Relaxed crystal structures

BaInAlTe4 (P4/nbm), relaxed in r2SCAN+rVV10:
{"group": "P4/nbm", "origin": 2, "cell": {"a": 8.606, "c": 7.01}, "sites": [["Ba", "2a", 0.25, 0.25, 0], ["In", "2d", 0.75, 0.25, 0.5], ["Al", "2c", 0.75, 0.25, 0], ["Te", "8m", 0.0786, 0.9214, 0.2345]]}
